Relaxed surfaces of Cs2Zr7Ta2C6Bi4 (P-1)

Miller indices refer to the conventional cell with roughly a = 5.8 Å, b = 5.8 Å, c = 16.3 Å, alpha = 96.8°, beta = 86.6°, gamma = 120.0°. A slab's termination, or an adsorbate's site, needn't be the most stable one. Unless it was free, the lattice is the bulk crystal's, which may come from another functional.

A (001) slab (4 Bi, 6 C, 2 Cs, 2 Ta and 7 Zr atoms), relaxed in r2SCAN:
21
Lattice="5.78 0 0 -2.8915 5.0053 0 0 0 30.2158" pbc="T T F"
Cs -0.93 1.707 8.187
Bi 1.953 0.047 10.128
Bi 1.969 3.373 10.128
Zr 0.061 0.059 12.627
Zr 2.926 1.742 12.626
Zr 0.078 3.456 12.636
C 1.947 0.085 13.829
C -0.888 1.783 13.756
C 2.005 3.388 13.829
Zr 3.913 0.087 15.108
Ta 1.021 1.756 15.108
Ta -1.866 3.423 15.108
C 0.1 0.089 16.386
C 2.93 1.791 16.387
C 0.043 3.396 16.459
Zr 1.985 0.114 17.589
Zr -0.923 1.723 17.579
Zr 2.009 3.437 17.589
Bi 0.093 0.126 20.088
Bi 2.965 1.805 20.088
Cs 0.085 3.471 22.029
